Relaxed crystal structures

InS (I4/mmm), relaxed in r2SCAN:
{"group": "I4/mmm", "cell": {"a": 3.982, "c": 11.268}, "sites": [["In", "4e", 0, 0, 0.124], ["S", "4e", 0, 0, 0.348]]}

MgIn2Se2S2 (R-3m), relaxed in r2SCAN:
{"group": "R-3m", "cell": {"a": 4.004, "c": 39.727}, "sites": [["Mg", "3a", 0, 0, 0], ["In", "6c", 0, 0, 0.2415], ["Se", "6c", 0, 0, 0.1233], ["S", "6c", 0, 0, 0.3015]]}

PbIn4Te7 (Pmn21), relaxed in r2SCAN:
{"group": "Pmn2_1", "cell": {"a": 17.716, "b": 7.388, "c": 7.231}, "sites": [["Pb", "2a", 0, 0.0979, 0], ["In", "4b", 0.1232, 0.6467, 0.1509], ["In", "4b", 0.2476, 0.8383, 0.6641], ["Te", "2a", 0, 0.8322, 0.3157], ["Te", "4b", 0.1072, 0.7151, 0.7763], ["Te", "4b", 0.1122, 0.2911, 0.2855], ["Te", "4b", 0.2375, 0.2086, 0.7725]]}
